Relaxed surfaces of Nb2Hf3Sb3 (P4/nmm)

Miller indices refer to the conventional cell with roughly a = 4.0 Å, c = 21.2 Å. A slab's termination, or an adsorbate's site, needn't be the most stable one. Unless it was free, the lattice is the bulk crystal's, which may come from another functional.

A (001) slab (6 Hf, 4 Nb and 6 Sb atoms), relaxed in r2SCAN:
16
Lattice="4.066 0 0 0 4.066 0 0 0 33.4628" pbc="T T F"
Sb 0 2.033 7.426
Hf 2.033 0 8.166
Hf 0 2.033 10.451
Sb 2.033 0 10.95
Nb 0 0 13.014
Nb 2.033 2.033 13.014
Sb 2.033 0 15.109
Hf 0 2.033 15.469
Hf 2.033 0 17.993
Sb 0 2.033 18.353
Nb 0 0 20.449
Nb 2.033 2.033 20.449
Sb 0 2.033 22.513
Hf 2.033 0 23.011
Hf 0 2.033 25.296
Sb 2.033 0 26.036

A (112) slab (24 Hf, 16 Nb and 24 Sb atoms), relaxed in r2SCAN with the first 28 atoms held:
64
Lattice="5.7501 0 0 0 21.6832 0 0 0 25.7859" pbc="T T F"
Hf 4.313 7.161 11.019
Nb 0 2.059 11.107
Nb 2.875 2.059 11.107
Sb 4.313 18.21 11.076
Sb 1.438 7.757 11.183
Hf 1.438 18.563 11.173
Sb 4.313 10.114 11.831
Hf 4.313 20.991 11.841
Nb 0 15.812 11.907
Nb 2.875 15.812 11.907
Sb 1.438 21.344 11.938
Hf 1.438 10.71 11.995
Hf 4.313 12.976 12.618
Sb 1.438 13.425 12.742
Sb 1.438 3.684 13.044
Hf 4.313 4.133 13.168
Hf 1.438 6.399 13.791
Sb 1.438 17.448 13.848
Nb 0 1.297 13.879
Nb 2.875 1.297 13.879
Hf 4.313 17.801 13.945
Sb 4.313 6.995 13.955
Sb 1.438 9.351 14.603
Hf 1.438 20.228 14.613
Nb 0 15.049 14.679
Nb 2.875 15.049 14.679
Sb 4.313 20.582 14.71
Hf 4.313 9.947 14.767
Sb 1.438 5.262 7.289
Hf 4.313 5.738 7.991
Sb 1.438 18.939 8.106
Sb 4.313 8.579 8.187
Nb 0.074 2.97 8.458
Nb 2.801 2.97 8.458
Hf 1.438 7.955 8.471
Hf 4.313 19.349 8.606
Sb 4.313 0.528 8.888
Sb 1.438 11.048 8.944
Hf 1.438 0.119 9.135
Nb 0.061 16.636 9.239
Nb 2.814 16.636 9.239
Hf 4.313 11.321 9.399
Sb 4.313 14.206 9.662
Hf 1.438 13.836 9.926
Hf 1.438 4.95 10.272
Sb 4.313 4.425 10.402
Sb 4.313 12.684 15.384
Hf 1.438 12.159 15.514
Hf 1.438 3.272 15.86
Sb 4.313 2.902 16.124
Hf 4.313 5.787 16.387
Nb 0.061 0.472 16.547
Nb 2.814 0.472 16.547
Hf 1.438 16.99 16.651
Sb 1.438 6.06 16.842
Sb 4.313 16.581 16.898
Hf 4.313 19.443 17.18
Hf 1.438 9.154 17.315
Nb 0.074 14.138 17.328
Nb 2.801 14.138 17.328
Sb 4.313 8.529 17.599
Sb 1.438 19.852 17.68
Hf 4.313 11.371 17.795
Sb 1.438 11.846 18.497

A (111) slab (24 Hf, 16 Nb and 24 Sb atoms), relaxed in r2SCAN with the first 26 atoms held:
64
Lattice="5.7501 0 0 2.8751 21.1036 0 0 0 25.8247" pbc="T T F"
Hf 4.313 7.946 10.732
Sb 1.438 8.558 10.816
Sb 4.313 10.979 11.149
Hf 7.188 11.591 11.233
Nb 2.875 2.899 11.489
Nb 5.75 2.899 11.489
Hf 4.313 13.92 11.553
Sb 7.188 14.381 11.617
Sb 7.188 18.514 12.185
Hf 4.313 18.877 12.235
Hf 4.313 0.268 12.578
Sb 1.438 0.631 12.628
Sb 1.438 4.764 13.197
Hf 4.313 5.225 13.26
Nb 2.875 16.246 13.324
Nb 5.75 16.246 13.324
Hf 1.438 7.554 13.58
Sb 4.313 8.166 13.664
Sb 7.188 10.587 13.997
Hf 4.313 11.2 14.082
Nb 2.875 2.508 14.337
Nb 5.75 2.508 14.337
Hf 7.188 13.528 14.402
Sb 4.313 13.989 14.465
Sb 4.313 18.123 15.034
Hf 7.188 18.486 15.083
Sb 1.438 5.553 7.27
Sb 4.313 8.949 7.733
Nb 2.653 16.979 7.834
Nb 5.972 16.979 7.834
Hf 4.313 6.113 7.908
Hf 1.438 8.367 8.101
Sb 7.188 11.459 8.152
Sb 4.313 14.694 8.507
Hf 4.313 11.815 8.573
Nb 2.804 3.449 8.741
Nb 5.822 3.449 8.741
Hf 7.188 14.31 8.819
Sb 4.313 19.016 9.102
Sb 4.313 1.079 9.483
Hf 7.188 19.245 9.476
Hf 1.438 0.793 9.771
Hf 1.438 5.652 10.271
Sb 4.313 5.151 10.48
Nb 2.904 16.626 10.467
Nb 5.721 16.626 10.467
Sb 4.313 0.244 15.376
Hf 4.313 20.935 15.625
Hf 1.438 4.72 16.044
Hf 4.313 7.283 16.231
Nb 2.856 15.823 16.227
Nb 5.769 15.823 16.227
Sb 4.313 4.386 16.327
Sb 1.438 7.618 16.647
Hf 7.188 10.755 16.708
Sb 4.313 10.211 17.042
Hf 4.313 13.077 17.031
Nb 2.827 2.014 17.094
Nb 5.798 2.014 17.094
Sb 7.188 13.571 17.455
Hf 4.313 18.236 17.764
Sb 7.188 17.611 18.035
Hf 7.188 20.52 18.001
Sb 4.313 21.067 18.627

A (113) slab (24 Hf, 16 Nb and 24 Sb atoms), relaxed in r2SCAN with the first 30 atoms held:
64
Lattice="5.7501 0 0 2.8751 22.6162 0 0 0 24.699" pbc="T T F"
Hf 1.438 9.72 10.393
Sb 4.313 17.276 10.401
Hf 7.188 17.615 10.541
Sb 1.438 2.618 10.574
Hf 4.313 3.048 10.751
Nb 2.875 14.794 10.932
Nb 5.75 14.794 10.932
Nb 2.875 0.147 11.109
Nb 5.75 0.147 11.109
Hf 4.313 11.892 11.29
Sb 7.188 12.323 11.467
Hf 4.313 19.942 11.501
Hf 1.438 5.221 11.648
Sb 7.188 20.281 11.64
Sb 4.313 5.793 11.883
Sb 1.438 8.052 12.816
Hf 4.313 8.623 13.051
Sb 7.188 16.18 13.059
Sb 4.313 1.522 13.232
Hf 4.313 16.518 13.198
Hf 1.438 1.952 13.409
Nb 2.875 13.697 13.59
Nb 5.75 13.697 13.59
Nb 2.875 21.667 13.767
Nb 5.75 21.667 13.767
Hf 1.438 10.796 13.948
Sb 4.313 11.226 14.125
Hf 7.188 18.846 14.158
Hf 4.313 4.125 14.306
Sb 4.313 19.185 14.298
Sb 1.438 10.488 7.519
Sb 7.188 18.382 7.522
Sb 4.313 3.659 7.705
Hf 4.313 18.696 8.078
Hf 4.313 10.837 8.172
Hf 1.438 4.15 8.336
Nb 2.803 15.976 8.381
Nb 5.822 15.976 8.381
Sb 4.313 13.573 8.535
Nb 2.965 1.276 8.581
Nb 5.66 1.276 8.581
Hf 7.188 13.153 8.748
Sb 4.313 21.47 8.735
Hf 7.188 21.055 8.91
Sb 1.438 6.889 9.075
Hf 4.313 6.109 9.175
Sb 4.313 9.005 10.216
Sb 1.438 4.84 14.483
Hf 1.438 7.736 15.524
Sb 4.313 6.955 15.624
Hf 7.188 15.406 15.789
Hf 4.313 0.692 15.951
Sb 4.313 14.991 15.964
Nb 2.785 12.569 16.118
Nb 5.84 12.569 16.118
Sb 1.438 0.271 16.164
Nb 2.803 20.485 16.318
Nb 5.822 20.485 16.318
Hf 4.313 9.694 16.363
Hf 1.438 3.007 16.527
Hf 4.313 17.764 16.621
Sb 1.438 10.185 16.994
Sb 4.313 3.356 17.18
Sb 7.188 18.079 17.177

A (110) slab (24 Hf, 16 Nb and 24 Sb atoms), relaxed in r2SCAN with the first 32 atoms held:
64
Lattice="5.7501 0 0 0 20.9069 0 0 0 25.0627" pbc="T T F"
Hf 1.438 1.259 10.375
Sb 4.313 1.625 10.375
Sb 4.313 5.797 10.375
Hf 1.438 6.263 10.375
Hf 4.313 8.614 10.375
Sb 1.438 9.231 10.375
Sb 4.313 11.675 10.375
Hf 1.438 12.293 10.375
Hf 4.313 14.644 10.375
Sb 1.438 15.11 10.375
Sb 1.438 19.282 10.375
Hf 4.313 19.648 10.375
Nb 0 3.717 11.813
Nb 2.875 3.717 11.813
Nb 0 17.19 11.813
Nb 2.875 17.19 11.813
Hf 4.313 1.259 13.25
Sb 1.438 1.625 13.25
Sb 1.438 5.797 13.25
Hf 4.313 6.263 13.25
Hf 1.438 8.614 13.25
Sb 4.313 9.231 13.25
Sb 1.438 11.675 13.25
Hf 4.313 12.293 13.25
Hf 1.438 14.644 13.25
Sb 4.313 15.11 13.25
Sb 4.313 19.282 13.25
Hf 1.438 19.648 13.25
Nb 0 3.717 14.688
Nb 2.875 3.717 14.688
Nb 0 17.19 14.688
Nb 2.875 17.19 14.688
Sb 1.438 1.709 7.324
Sb 4.313 9.19 7.313
Sb 1.438 11.717 7.313
Sb 4.313 19.198 7.324
Sb 1.438 5.782 7.356
Sb 4.313 15.124 7.356
Hf 4.313 1.184 7.685
Hf 4.313 6.353 7.709
Hf 1.438 8.663 7.716
Hf 4.313 12.244 7.716
Hf 1.438 14.553 7.709
Hf 1.438 19.723 7.685
Nb 0.021 3.731 8.884
Nb 2.854 3.731 8.884
Nb 2.896 17.176 8.884
Nb 5.729 17.176 8.884
Hf 4.313 8.785 15.919
Hf 1.438 12.122 15.919
Hf 1.438 1.292 16.035
Hf 1.438 6.249 16.007
Hf 4.313 14.658 16.007
Hf 4.313 19.615 16.035
Sb 1.438 9.143 16.306
Sb 4.313 11.764 16.306
Sb 4.313 1.598 16.383
Sb 4.313 5.934 16.364
Sb 1.438 14.973 16.364
Sb 1.438 19.309 16.383
Nb 0.216 3.769 17.349
Nb 2.659 3.769 17.349
Nb 3.091 17.138 17.349
Nb 5.535 17.138 17.349

A (110) slab (24 Hf, 16 Nb and 24 Sb atoms), relaxed in r2SCAN with the first 28 atoms held:
64
Lattice="5.7501 0 0 0 20.9069 0 0 0 26.5003" pbc="T T F"
Hf 4.313 1.259 11.813
Sb 1.438 1.625 11.813
Sb 1.438 5.797 11.813
Hf 4.313 6.263 11.813
Hf 1.438 8.614 11.813
Sb 4.313 9.231 11.813
Sb 1.438 11.675 11.813
Hf 4.313 12.293 11.813
Hf 1.438 14.644 11.813
Sb 4.313 15.11 11.813
Sb 4.313 19.282 11.813
Hf 1.438 19.648 11.813
Nb 0 3.717 13.25
Nb 2.875 3.717 13.25
Nb 0 17.19 13.25
Nb 2.875 17.19 13.25
Hf 1.438 1.259 14.688
Sb 4.313 1.625 14.688
Sb 4.313 5.797 14.688
Hf 1.438 6.263 14.688
Hf 4.313 8.614 14.688
Sb 1.438 9.231 14.688
Sb 4.313 11.675 14.688
Hf 1.438 12.293 14.688
Hf 4.313 14.644 14.688
Sb 1.438 15.11 14.688
Sb 1.438 19.282 14.688
Hf 4.313 19.648 14.688
Nb 3.111 17.165 7.708
Nb 5.514 17.165 7.708
Sb 1.438 9.152 8.74
Sb 1.438 14.994 8.689
Sb 1.438 19.333 8.71
Sb 4.313 1.727 8.757
Sb 4.313 5.79 8.791
Sb 4.313 11.737 8.779
Hf 4.313 19.681 9.034
Hf 1.438 1.277 9.098
Hf 1.438 6.317 9.14
Hf 1.438 12.148 9.146
Hf 4.313 14.655 9.051
Hf 4.313 8.674 9.153
Nb 2.893 3.741 10.325
Nb 5.732 3.741 10.325
Nb 0.029 17.175 10.37
Nb 2.846 17.175 10.37
Nb 0.029 3.732 16.131
Nb 2.846 3.732 16.131
Nb 2.893 17.166 16.175
Nb 5.732 17.166 16.175
Hf 4.313 12.233 17.347
Hf 4.313 6.252 17.45
Hf 1.438 8.759 17.354
Hf 1.438 14.589 17.361
Hf 1.438 19.63 17.402
Hf 4.313 1.226 17.467
Sb 4.313 9.17 17.722
Sb 4.313 15.117 17.709
Sb 4.313 19.18 17.744
Sb 1.438 1.573 17.79
Sb 1.438 5.913 17.812
Sb 1.438 11.755 17.76
Nb 3.111 3.741 18.792
Nb 5.514 3.741 18.792

A (100) slab (18 Hf, 12 Nb and 18 Sb atoms), relaxed in r2SCAN:
48
Lattice="4.066 0 0 0 20.9069 0 0 0 25.1649" pbc="T T F"
Sb 2.033 1.555 7.182
Sb 2.033 5.887 7.181
Sb 2.033 11.609 7.258
Nb 0 3.706 7.503
Hf 2.033 19.46 7.649
Nb 0 17.073 7.704
Hf 2.033 14.496 7.798
Hf 2.033 8.711 8.005
Hf 0 1.224 9.31
Nb 2.033 3.714 9.329
Hf 0 6.236 9.312
Hf 0 12.18 9.369
Nb 2.033 17.117 9.627
Sb 0 19.241 9.634
Sb 0 15.032 9.724
Sb 0 9.19 9.834
Sb 2.033 1.605 11.407
Nb 0 3.699 11.363
Sb 2.033 5.775 11.39
Sb 2.033 11.68 11.434
Nb 0 17.179 11.72
Hf 2.033 19.613 11.669
Hf 2.033 8.585 11.777
Hf 2.033 14.643 11.751
Nb 2.033 3.728 13.445
Hf 0 6.263 13.413
Hf 0 12.322 13.388
Hf 0 1.294 13.496
Sb 0 9.227 13.731
Sb 0 15.132 13.775
Nb 2.033 17.208 13.802
Sb 0 19.302 13.758
Sb 2.033 11.717 15.331
Sb 2.033 5.875 15.441
Sb 2.033 1.666 15.531
Nb 0 3.789 15.538
Hf 2.033 8.727 15.796
Nb 0 17.193 15.836
Hf 2.033 14.671 15.853
Hf 2.033 19.683 15.855
Hf 0 12.196 17.16
Hf 0 6.411 17.367
Hf 0 1.447 17.516
Nb 2.033 3.833 17.46
Nb 2.033 17.201 17.662
Sb 0 9.298 17.907
Sb 0 15.02 17.984
Sb 0 19.351 17.983

A (212) slab (36 Hf, 24 Nb and 36 Sb atoms), relaxed in r2SCAN with the first 40 atoms held:
96
Lattice="9.0918 0 0 1.8184 21.2208 0 0 0 26.4489" pbc="T T F"
Sb 1.818 16.288 11.083
Nb 0.909 4.753 11.244
Hf 4.546 20.916 11.201
Hf 8.183 9.733 11.3
Hf 1.818 13.514 11.566
Nb 9.092 18.493 11.622
Hf 5.455 2.331 11.665
Sb 8.183 6.958 11.783
Nb 3.637 4.909 12.14
Sb 1.818 10.497 12.09
Hf 4.546 15.985 12.058
Sb 7.273 20.71 12.159
Sb 8.183 2.848 12.498
Nb 2.728 18.649 12.518
Hf 1.818 7.573 12.599
Sb 4.546 13.061 12.567
Sb 7.273 16.6 12.874
Hf 8.183 0.006 12.992
Nb 6.364 5.065 13.035
Hf 4.546 10.044 13.092
Hf 7.273 13.825 13.357
Nb 5.455 18.805 13.414
Hf 1.818 2.642 13.457
Sb 4.546 7.27 13.575
Hf 10.001 16.297 13.85
Nb 9.092 5.22 13.931
Sb 7.273 10.809 13.882
Sb 3.637 21.022 13.951
Sb 4.546 3.159 14.289
Nb 8.183 18.961 14.309
Hf 7.273 7.884 14.39
Sb 10.001 13.372 14.359
Sb 3.637 16.912 14.666
Hf 4.546 0.318 14.784
Nb 2.728 5.376 14.827
Hf 0.909 10.356 14.883
Hf 3.637 14.137 15.148
Hf 7.273 2.954 15.248
Nb 1.818 19.117 15.205
Sb 0.909 7.581 15.366
Sb 9.23 15.523 7.458
Nb 7.392 17.83 8.288
Sb 9.148 9.807 8.386
Sb 5.392 19.999 8.417
Hf 3.737 1.676 8.493
Hf 9.509 12.809 8.5
Sb 6.517 2.298 8.706
Nb 1.851 4.154 8.808
Sb 3.126 12.301 8.773
Hf 2.675 15.105 8.806
Nb 9.867 17.918 9.016
Sb 5.434 15.901 9.133
Hf 9.202 7.055 9.237
Hf 8.096 20.585 9.447
Nb 4.658 4.341 9.599
Sb 2.871 6.651 9.738
Hf 2.669 9.524 9.708
Hf 9.143 2.053 9.914
Nb 3.717 18.122 9.892
Hf 5.508 13.193 10.025
Sb 5.495 10.014 10.211
Sb 1.847 20.358 10.15
Nb 7.361 4.611 10.314
Hf 8.148 15.576 10.257
Nb 6.362 18.302 10.728
Hf 5.495 7.124 10.835
Sb 2.723 2.522 10.86
Sb 8.193 12.694 10.93
Sb 3.627 11.175 15.519
Sb 7.278 0.127 15.589
Hf 6.325 16.745 15.614
Nb 5.457 5.567 15.721
Nb 4.458 19.258 16.135
Hf 3.672 8.294 16.192
Sb 6.324 13.856 16.238
Sb 0.881 3.512 16.299
Hf 6.311 10.677 16.424
Hf 0.858 0.596 16.535
Nb 8.102 5.748 16.557
Hf 9.15 14.346 16.741
Sb 8.948 17.219 16.711
Nb 7.161 19.529 16.849
Hf 3.724 3.285 17.002
Hf 2.617 16.814 17.211
Sb 6.385 7.969 17.316
Nb 1.953 5.951 17.433
Hf 9.145 8.764 17.643
Nb 9.968 19.715 17.641
Sb 3.484 0.351 17.743
Sb 8.693 11.569 17.676
Hf 2.311 11.061 17.949
Hf 6.264 0.972 17.956
Sb 6.427 3.871 18.032
Sb 2.672 14.063 18.063
Nb 4.427 6.039 18.161
Sb 2.589 8.347 18.991

A (211) slab (36 Hf, 24 Nb and 36 Sb atoms), relaxed in r2SCAN with the first 36 atoms held:
96
Lattice="9.0918 0 0 -3.6367 20.9858 0 0 0 25.6895" pbc="T T F"
Hf 5.455 6.791 10.943
Nb 3.637 17.755 10.902
Hf -0.909 15.219 11.123
Nb 0.909 4.255 11.164
Hf 5.455 1.805 11.377
Sb -0.909 12.262 11.38
Hf -0.909 9.211 11.646
Sb 1.818 19.918 11.627
Nb -2.728 17.834 11.808
Sb -0.909 6.406 11.89
Sb 1.818 15.762 11.988
Nb 3.637 4.334 12.07
Hf 1.818 12.956 12.232
Sb 8.183 2.249 12.251
Sb 1.818 9.906 12.498
Hf 4.546 20.362 12.501
Nb 0 17.913 12.714
Hf 1.818 6.948 12.755
Hf 4.546 15.377 12.935
Nb 6.364 4.412 12.976
Hf 1.818 1.963 13.189
Sb 4.546 12.419 13.192
Sb -1.818 20.076 13.438
Hf 4.546 9.369 13.457
Nb 2.728 17.992 13.62
Sb 4.546 6.563 13.701
Sb -1.818 15.919 13.8
Nb 0 4.491 13.881
Hf -1.818 13.114 14.044
Sb 4.546 2.407 14.063
Sb 7.273 10.063 14.309
Hf 0.909 20.52 14.312
Nb 5.455 18.07 14.525
Hf 7.273 7.106 14.566
Hf 0.909 15.534 14.746
Nb 2.728 4.57 14.787
Sb 6.409 11.829 7.561
Sb 0.056 19.436 7.858
Nb -0.51 3.976 8.016
Hf 6.45 14.641 7.969
Hf 3.698 1.302 8.127
Sb 6.375 6.147 8.144
Sb 0.139 15.382 8.227
Sb 6.447 1.941 8.419
Nb 4.508 17.271 8.406
Nb 1.826 3.98 8.55
Hf 6.739 9.031 8.488
Sb 0.317 9.476 8.763
Hf -0.095 12.55 8.815
Hf 2.677 20.055 9.011
Nb -1.737 17.438 9.129
Hf 0.027 6.583 9.258
Nb 4.609 4.019 9.389
Sb 2.73 12.126 9.401
Hf 2.813 15.018 9.408
Hf 0.015 1.638 9.629
Sb 5.506 19.699 9.558
Sb 2.816 6.299 9.932
Nb 1.004 17.632 9.918
Hf 2.797 9.163 10.078
Nb 7.225 4.182 10.312
Hf 5.447 12.745 10.336
Sb 5.469 15.575 10.343
Sb 2.71 2.089 10.54
Hf -0.896 20.185 10.607
Sb 5.488 9.769 10.831
Sb 0.876 12.556 14.858
Hf 7.261 2.14 15.082
Sb 3.654 20.236 15.149
Sb 0.896 6.75 15.346
Hf 0.917 9.58 15.353
Nb -0.861 18.143 15.378
Hf 3.567 13.162 15.612
Nb 5.36 4.693 15.772
Sb 3.548 16.026 15.758
Sb 0.858 2.626 16.131
Hf -2.743 20.687 16.061
Hf 3.551 7.307 16.281
Sb 3.634 10.199 16.288
Nb 1.755 18.306 16.301
Hf 6.337 15.742 16.431
Nb 8.102 4.887 16.56
Hf 3.687 2.27 16.678
Hf 6.459 9.775 16.875
Sb 6.047 12.849 16.927
Nb 4.539 18.345 17.14
Hf -0.375 13.294 17.201
Nb 1.856 5.054 17.283
Sb -0.083 20.384 17.27
Sb 6.225 6.943 17.463
Sb -0.011 16.178 17.545
Hf 6.303 0.037 17.562
Hf -0.086 7.684 17.721
Nb -2.218 18.349 17.674
Sb 6.308 2.889 17.831
Sb -0.045 10.496 18.128

A (212) slab (36 Hf, 24 Nb and 36 Sb atoms), relaxed in r2SCAN with the first 40 atoms held:
96
Lattice="9.0918 0 0 1.8184 21.2208 0 0 0 26.2892" pbc="T T F"
Sb 1.818 10.497 11.115
Hf 4.546 15.985 11.083
Nb 3.637 4.909 11.164
Sb 7.273 20.71 11.184
Sb 8.183 2.848 11.522
Nb 2.728 18.649 11.542
Hf 1.818 7.573 11.623
Sb 4.546 13.061 11.592
Sb 7.273 16.6 11.899
Hf 8.183 0.006 12.017
Nb 6.364 5.065 12.06
Hf 4.546 10.044 12.116
Hf 7.273 13.825 12.381
Nb 5.455 18.805 12.438
Hf 1.818 2.642 12.481
Sb 4.546 7.27 12.599
Sb 7.273 10.809 12.906
Hf 10.001 16.297 12.874
Nb 9.092 5.22 12.955
Sb 3.637 21.022 12.975
Sb 4.546 3.159 13.314
Nb 8.183 18.961 13.334
Hf 7.273 7.884 13.415
Sb 10.001 13.372 13.383
Sb 3.637 16.912 13.69
Hf 4.546 0.318 13.808
Nb 2.728 5.376 13.851
Hf 0.909 10.356 13.908
Hf 3.637 14.137 14.173
Nb 1.818 19.117 14.23
Hf 7.273 2.954 14.272
Sb 0.909 7.581 14.39
Nb 5.455 5.532 14.747
Sb 3.637 11.12 14.698
Hf 6.364 16.609 14.666
Sb 7.273 0.113 14.767
Sb 0.909 3.471 15.105
Nb 4.546 19.272 15.125
Hf 3.637 8.196 15.206
Sb 6.364 13.684 15.175
Sb 6.436 2.312 7.777
Sb 2.793 12.313 7.795
Hf 2.923 15.119 8.026
Sb 5.645 16.009 8.149
Nb 10.008 17.835 8.211
Hf 8.254 20.66 8.617
Nb 4.594 4.437 8.701
Sb 2.72 6.694 8.847
Hf 3.143 9.581 8.9
Hf 5.361 13.214 9.001
Nb 3.752 18.026 9.008
Hf 8.975 1.956 9.083
Sb 1.949 20.326 9.106
Sb 5.777 10.067 9.223
Hf 8.247 15.657 9.398
Nb 7.175 4.559 9.464
Sb 2.685 2.475 9.558
Sb 8.173 12.771 9.656
Nb 6.439 18.333 9.73
Hf 5.421 7.187 9.931
Hf 4.565 20.804 10.238
Nb 0.993 4.722 10.305
Sb 1.82 16.257 10.263
Hf 1.814 13.444 10.523
Hf 5.438 2.283 10.608
Sb 8.249 6.955 10.601
Hf 8.212 9.803 10.57
Nb 9.106 18.515 10.617
Hf 0.926 0.677 15.681
Nb 8.168 5.666 15.672
Hf 9.062 14.379 15.719
Sb 9.026 17.226 15.689
Hf 6.368 10.737 15.767
Sb 6.363 7.924 16.026
Nb 7.19 19.459 15.984
Hf 3.618 3.377 16.051
Hf 2.761 16.994 16.358
Nb 1.743 5.848 16.559
Sb 9.101 11.411 16.634
Sb 3.68 0.485 16.732
Nb 10.099 19.622 16.825
Hf 9.028 8.524 16.891
Sb 2.406 14.114 17.066
Hf 6.481 1.005 17.206
Sb 6.234 3.855 17.183
Nb 4.431 6.155 17.281
Hf 2.821 10.967 17.288
Hf 5.04 14.6 17.39
Sb 5.463 17.487 17.443
Nb 3.589 19.745 17.588
Hf 9.02 3.521 17.672
Nb 7.266 6.346 18.078
Sb 2.538 8.173 18.14
Hf 5.259 9.063 18.263
Sb 9.02 0.649 18.513
Sb 5.389 11.868 18.494
